Relaxed point defects in K3NaRu2O8 (C2/c)

Each is one defect in a periodic cell, named by the atoms that it adds and removes. Nearby atoms may have rearranged, and its site needn't be the most stable one. Unless it was free, the lattice is the bulk crystal's, which may come from another functional.

One O vacancy (K18Na6O47Ru12), relaxed in r2SCAN:
83
Lattice="-10.2399 0 -0.0087 5.12 -8.9342 0.0044 9.8552 0 15.144" pbc="T T T"
Na -0.017 -5.957 0
Na -5.12 -2.985 0.018
O -2.039 -5.968 1.115
K -1.8 -2.87 1.205
O -4.181 -1.15 1.249
K -1.684 -8.75 1.266
O 3.269 -8.54 1.315
K 3.259 -5.67 1.278
O 0.768 -4.071 1.261
O -7.079 -2.68 1.317
O -4.586 -4.473 1.779
O 0.683 -7.343 1.883
O 0.648 -1.3 1.855
Ru 1.718 -8.748 2.163
Ru -3.425 -5.744 2.199
Ru 1.598 -2.76 2.169
O -3.497 -6.627 3.72
O -1.803 -3.268 3.748
K -5.14 -2.61 3.739
O 3.03 -6.364 3.779
K -0.06 -5.535 3.799
O 1.707 -3.32 3.822
O -7.008 -0.502 3.758
O -3.24 -0.387 3.807
K 4.92 -8.594 3.895
Ru 8.421 -8.803 5.402
Ru 3.274 -5.808 5.423
Ru -1.792 -2.815 5.434
O -0.851 -7.346 5.665
O 4.265 -4.364 5.657
O -0.855 -1.376 5.857
O 6.859 -8.7 6.242
K 6.719 -5.801 6.237
O -3.404 -2.733 6.18
K 1.578 -8.777 6.349
O 4.094 -7.121 6.321
O 1.745 -5.642 6.315
O -1.015 -4.157 6.328
K 1.604 -2.788 6.367
O 4.133 -1.132 6.361
Na 4.929 -2.981 7.548
Na 4.944 -8.909 7.613
Na -0.197 -5.964 7.568
O 0.627 -7.775 8.831
K 3.139 -6.129 8.805
O 5.755 -4.793 8.76
K -1.963 -3.137 8.781
O 0.643 -1.801 8.847
K 3.156 -0.175 8.803
O 8.119 -6.257 8.864
O 3.004 -3.257 8.913
O -2.114 -0.263 8.901
O 5.593 -1.595 9.441
O 5.568 -7.524 9.458
O 0.454 -4.559 9.45
Ru 6.561 -6.082 9.699
Ru 1.441 -3.124 9.749
Ru -3.676 -0.149 9.736
O 8.045 -8.547 11.345
O 2.977 -5.578 11.338
O 6.719 -5.492 11.344
O 8.121 -2.544 11.303
O 11.806 -8.53 11.409
K 9.941 -6.369 11.354
K 4.795 -3.367 11.353
O 1.58 -2.581 11.411
K -0.276 -0.38 11.354
Ru 3.098 -6.106 13.004
Ru 8.214 -3.13 12.95
Ru 3.098 -0.146 13.001
O 4.102 -7.53 13.33
O 9.189 -4.571 13.257
O 4.051 -1.605 13.295
O 11.777 -6.224 13.849
O 6.645 -3.24 13.777
O 9.099 -7.785 13.864
K 6.515 -6.09 13.867
O 3.899 -4.78 13.897
K 1.388 -3.148 13.924
O 9.025 -1.838 13.891
O 1.558 -0.22 13.894
K 6.508 -0.179 13.914
Na 9.821 -0.082 15.087
